Relaxed structures: In0.1875Ga0.8125As0.3125Sb0.6875/InAs on InAs(110)

Each layer is strained to the substrate's lattice, and an alloy is one quasirandom cell.

Bulk In0.1875Ga0.8125As0.3125Sb0.6875, strained in its (110) plane (5 As, 13 Ga, 3 In and 11 Sb atoms), relaxed in r2SCAN+rVV10:
32
Lattice="8.6069 0 0 0 12.172 0 0 0 8.5329" pbc="T T T"
Ga 4.298 6.153 0.931
In 0.03 0.016 1.05
Sb 2.219 4.538 1.041
In 0.012 6.248 1.042
Sb 6.381 10.576 0.969
Sb 6.392 4.572 1.05
Sb 2.213 10.489 1.053
Ga 4.265 12.157 1.055
Sb 4.304 1.497 3.25
Ga 6.419 3.09 3.237
Sb 4.22 7.503 3.222
Ga 2.096 9.039 3.242
Sb 8.603 1.607 3.326
As 0.101 7.601 3.327
In 6.522 9.092 3.337
Ga 2.184 3.142 3.35
Sb 2.149 10.612 5.345
As 2.154 4.647 5.369
Sb 6.454 4.669 5.352
Ga 0.108 6.145 5.357
Ga 4.198 6.064 5.432
As 6.46 10.673 5.438
Ga 4.388 12.062 5.354
Ga 8.523 12.096 5.375
Ga 2.168 3.125 7.325
As 0.004 7.687 7.334
Ga 6.432 9.043 7.331
Sb 4.287 1.52 7.423
Sb 0.01 1.627 7.356
Ga 6.433 3.067 7.434
As 4.296 7.589 7.4
Ga 2.175 8.977 7.417

A superlattice of the two layers (42 As, 26 Ga, 38 In and 22 Sb atoms), relaxed in r2SCAN:
128
Lattice="8.6069 0 0 0 12.172 0 0 0 34.2796" pbc="T T T"
In 0.023 0.172 0.993
Ga 4.287 6.14 1.041
Ga 4.263 0.109 1.058
Sb 6.394 4.596 1.126
Sb 2.204 10.644 1.12
Sb 6.382 10.735 1.072
Sb 2.218 4.544 1.188
In 0.023 6.246 1.165
Sb 4.302 1.585 3.29
Sb 8.605 1.683 3.345
Ga 6.422 3.159 3.325
Sb 4.218 7.593 3.265
Ga 2.092 9.136 3.284
As 0.101 7.69 3.385
In 6.523 9.182 3.389
Ga 2.182 3.202 3.485
Sb 6.456 4.764 5.415
Ga 0.106 6.244 5.424
Sb 2.156 10.686 5.403
Ga 4.401 12.13 5.38
Ga 8.525 12.164 5.394
As 2.151 4.744 5.455
Ga 4.198 6.161 5.482
As 6.466 10.74 5.506
Sb 4.29 1.602 7.447
Sb 0.01 1.707 7.38
Ga 2.17 3.207 7.393
As 0.007 7.774 7.401
Ga 6.437 9.126 7.41
Ga 6.434 3.151 7.489
As 4.298 7.676 7.456
Ga 2.177 9.06 7.481
Ga 4.297 6.241 9.509
In 0.033 0.115 9.629
Ga 4.265 0.073 9.614
Sb 2.226 4.619 9.639
Sb 6.39 4.658 9.642
In 0.017 6.324 9.628
Sb 2.215 10.58 9.646
Sb 6.384 10.67 9.573
Sb 4.308 1.581 11.81
Ga 6.417 3.186 11.836
Sb 4.224 7.592 11.795
Ga 2.104 9.136 11.846
Sb 8.604 1.705 11.913
Ga 2.191 3.229 11.945
As 0.104 7.705 11.894
In 6.521 9.189 11.946
Ga 0.111 6.248 13.908
Ga 4.402 12.166 13.927
Ga 8.529 0.033 13.968
As 2.144 4.733 13.958
Sb 6.469 4.76 13.956
Ga 4.199 6.157 14
Sb 2.149 10.712 13.953
As 6.477 10.771 14.054
Ga 2.145 3.224 15.934
As 0.011 7.731 15.912
As 4.302 7.737 15.922
Sb 0.013 1.654 16.022
Sb 4.303 1.668 15.957
Ga 2.152 9.082 16.039
Ga 6.466 9.141 15.955
Ga 6.473 3.17 16.06
As 2.159 4.554 18.002
In 4.312 6.104 18.032
In 8.605 6.091 18.022
As 6.453 10.492 18.03
As 6.454 4.549 18.075
As 2.16 10.482 18.07
In 4.298 12.043 18.12
In 0.011 12.02 18.158
As 4.302 1.428 20.246
In 2.153 2.972 20.154
In 6.455 2.964 20.202
As 0 7.516 20.243
In 6.454 9.033 20.232
As 0.003 1.431 20.259
As 4.305 7.516 20.257
In 2.154 9.028 20.262
As 2.151 4.457 22.348
As 6.455 4.458 22.378
In 4.303 5.978 22.392
In 8.606 5.982 22.385
As 2.151 10.575 22.393
As 6.454 10.576 22.372
In 0.001 12.1 22.419
In 4.301 12.1 22.415
In 2.151 2.96 24.524
In 6.451 2.956 24.541
As 4.301 7.51 24.541
As 8.605 7.513 24.537
In 2.151 9.036 24.532
In 6.451 9.038 24.517
As 4.3 1.436 24.571
As 8.605 1.442 24.562
As 2.147 4.478 26.683
As 6.452 4.481 26.689
In 4.299 6.001 26.707
In 8.603 6.003 26.704
As 2.148 10.555 26.686
As 6.451 10.558 26.675
In 4.298 12.081 26.722
In 8.605 12.079 26.697
As 8.603 1.427 28.843
In 2.144 2.958 28.841
In 6.453 2.953 28.834
In 2.144 9.031 28.831
In 6.453 9.035 28.822
As 4.298 1.436 28.877
As 4.3 7.519 28.865
As 8.601 7.506 28.873
As 2.155 4.489 30.992
As 6.439 4.477 30.982
In 4.302 6.001 31.025
In 8.596 5.993 31.047
As 2.156 10.557 30.975
As 6.439 10.551 30.973
In 4.299 12.08 31.032
In 8.6 12.061 30.983
As 8.605 1.514 33.049
In 2.175 2.966 33.135
In 6.415 2.959 33.127
In 2.179 9.033 33.113
In 6.417 9.036 33.124
As 4.287 1.39 33.226
As 4.296 7.462 33.23
As 8.602 7.572 33.171
